Relaxed structures: Fm-3m Al(110) on R-3m NaHF2(01-12)

3 cells of Al(110) on 2 of NaHF2(01-12), with [1-1-2] along [01-1-1]; the film is strained by +2.0% and −2.5% in the plane and +0.6% along its normal. The learned potential PET-MAD placed the film on the substrate, for up to three pairs of terminations. DFT then relaxed up to 6 Å on each side of the interface, with the rest of the substrate held and the rest of the film rigid, and the same atoms of each slab alone.

The interface (Al27F28H14Na14), relaxed in r2SCAN+rVV10:
83
Lattice="0 4.9676 0 -6.7182 0 0 0 0 44.8" pbc="T T F"
F -5.04 1.583 7.037
F -1.681 1.583 7.037
H -5.04 0.558 7.394
H -1.681 0.558 7.394
Na -3.36 2.957 7.474
Na -0.001 2.957 7.474
F -5.039 4.415 7.809
F -1.68 4.415 7.809
F -3.36 2.78 9.72
F -0.001 2.78 9.72
Na -5.041 4.23 10.115
Na -1.682 4.23 10.115
H -3.36 1.742 10.16
H -0.001 1.742 10.16
F -3.361 0.694 10.59
F -0.002 0.694 10.59
F -5.039 3.954 12.399
F -1.68 3.954 12.399
Na -3.359 0.425 12.842
Na 0 0.425 12.842
H -5.039 2.909 12.842
H -1.68 2.909 12.842
F -5.039 1.863 13.286
F -1.68 1.863 13.286
F -3.359 0.122 15.077
F 0 0.122 15.077
Na -5.039 1.56 15.521
Na -1.68 1.56 15.521
H -3.359 4.044 15.521
H 0 4.044 15.521
F -3.359 2.998 15.964
F 0 2.998 15.964
F -5.039 1.258 17.755
F -1.68 1.258 17.755
H -5.039 0.212 18.199
H -1.68 0.212 18.199
Na -3.359 2.696 18.199
Na 0 2.696 18.199
F -5.039 4.134 18.642
F -1.68 4.134 18.642
F -3.342 2.428 20.458
F -0.009 2.398 20.463
H -3.387 1.385 20.894
Na -5.053 3.816 20.907
Na -1.652 3.929 20.898
H -6.669 1.364 20.99
F -3.443 0.333 21.322
F -6.603 0.362 21.472
F -1.685 3.684 23.068
F -5.063 3.459 23.261
H -1.694 2.534 23.399
Na -3.349 0.067 23.574
F -1.705 1.492 23.63
Na -0.084 0.048 23.848
H -5.035 2.624 23.809
F -4.97 1.41 24.486
Al -4.88 1.395 26.409
Al -0.439 3.039 26.594
Al -2.638 4.675 26.628
Al -4.9 3.859 27.831
Al -0.371 0.575 27.854
Al -2.682 2.185 27.877
Al -4.89 1.373 29.361
Al -0.403 3.04 29.361
Al -2.655 4.684 29.368
Al -0.41 0.551 30.757
Al -2.645 2.2 30.76
Al -4.887 3.857 30.762
Al -4.885 1.374 32.228
Al -0.406 3.03 32.228
Al -2.646 4.686 32.228
Al -0.405 0.544 33.672
Al -2.644 2.2 33.672
Al -4.883 3.856 33.672
Al -4.88 1.371 35.047
Al -0.402 3.027 35.047
Al -2.641 4.683 35.047
Al -0.401 0.541 36.523
Al -2.64 2.197 36.523
Al -4.88 3.853 36.523
Al -4.876 1.369 37.849
Al -0.397 3.025 37.849
Al -2.636 4.681 37.849

The strained slab of Fm-3m Al(110) alone (Al27), relaxed in r2SCAN+rVV10:
27
Lattice="0 4.9676 0 -6.7182 0 0 0 0 25.6" pbc="T T F"
Al -4.879 1.362 7.102
Al -0.401 3.018 7.102
Al -2.64 4.674 7.102
Al -0.401 0.534 8.445
Al -2.64 2.19 8.445
Al -4.88 3.846 8.445
Al -4.881 1.363 9.923
Al -0.402 3.019 9.923
Al -2.641 4.675 9.923
Al -0.402 0.535 11.328
Al -2.642 2.191 11.328
Al -4.881 3.847 11.328
Al -4.882 1.365 12.791
Al -0.404 3.021 12.791
Al -2.643 4.676 12.791
Al -0.402 0.535 14.235
Al -2.641 2.191 14.235
Al -4.881 3.847 14.235
Al -4.878 1.362 15.61
Al -0.399 3.018 15.61
Al -2.639 4.674 15.61
Al -0.398 0.532 17.086
Al -2.638 2.188 17.086
Al -4.877 3.844 17.086
Al -4.873 1.36 18.412
Al -0.394 3.016 18.412
Al -2.634 4.672 18.412
